Relaxed structures: Co(0001) on Li3PO4(110) (lithiophosphate structure)

The metal film is strained to fit the substrate, and the learned potential PET-MAD placed it. DFT then relaxed the substrate's upper half and the film's two nearest planes, with the rest of the film rigid.

The substrate's slab alone (18 Li, 24 O and 6 P atoms), relaxed in r2SCAN+rVV10:
48
Lattice="0 4.8141 0 -7.978 0 0 0 0 30.1388" pbc="T T F"
O -0.697 0.496 5.542
Li -0.429 2.362 5.5
Li -6.888 4.763 5.764
O -6.638 2.904 5.896
O -3.081 0.528 6.429
Li -3.347 2.373 6.387
O -1.699 3.248 6.589
P -1.663 4.804 6.629
O -6.134 0.833 7.226
P -6.155 2.376 7.259
Li -4.468 0.008 7.633
O -4.726 2.889 7.559
O -1.143 0.432 8.03
Li -1.027 2.416 8.252
O -7.118 2.849 8.376
Li -7.283 0.006 8.583
Li -3.927 2.405 9.32
O -4.097 0.448 9.508
Li -2.206 4.809 9.596
O -2.061 2.87 9.834
Li -6.733 2.399 10.225
O -6.485 0.468 10.342
O -5.071 3.226 10.638
P -5.052 4.768 10.617
O -1.557 0.819 11.192
P -1.575 2.361 11.214
O -0.142 2.875 11.488
Li -7.872 4.806 11.606
O -4.568 0.462 11.998
Li -4.419 2.401 12.234
O -2.529 2.853 12.323
Li -2.699 4.811 12.51
Li -7.323 2.411 13.247
O -7.49 0.441 13.456
Li -5.601 0.005 13.577
O -5.484 2.837 13.796
Li -2.158 2.412 14.197
O -1.903 0.478 14.277
O -0.493 3.237 14.605
P -0.472 4.781 14.575
O -4.93 0.84 15.237
P -4.966 2.396 15.197
O -3.548 2.934 15.399
Li -3.281 4.778 15.45
O -7.965 0.491 15.937
Li -7.719 2.353 16.072
O -5.932 2.901 16.282
Li -6.194 4.766 16.332

The strained film alone (32 Co atoms), relaxed in r2SCAN+rVV10:
32
Lattice="0 4.8141 0 -7.978 0 0 0 0 30.1388" pbc="T T F"
Co -4.906 0.519 18.324
Co -0.917 0.519 18.324
Co -6.901 1.722 18.324
Co -2.912 1.722 18.324
Co -4.906 2.926 18.324
Co -0.917 2.926 18.324
Co -6.901 4.129 18.324
Co -2.912 4.129 18.324
Co -7.522 0.519 20.321
Co -3.533 0.519 20.321
Co -5.527 1.723 20.321
Co -1.538 1.723 20.321
Co -7.522 2.926 20.321
Co -3.533 2.926 20.321
Co -5.527 4.13 20.321
Co -1.538 4.13 20.321
Co -4.922 0.517 22.428
Co -0.933 0.517 22.428
Co -6.916 1.721 22.428
Co -2.927 1.721 22.428
Co -4.922 2.924 22.428
Co -0.933 2.924 22.428
Co -6.916 4.128 22.428
Co -2.927 4.128 22.428
Co -7.581 0.517 24.431
Co -3.592 0.517 24.431
Co -5.587 1.721 24.431
Co -1.598 1.721 24.431
Co -7.581 2.924 24.431
Co -3.592 2.924 24.431
Co -5.587 4.128 24.431
Co -1.598 4.128 24.431
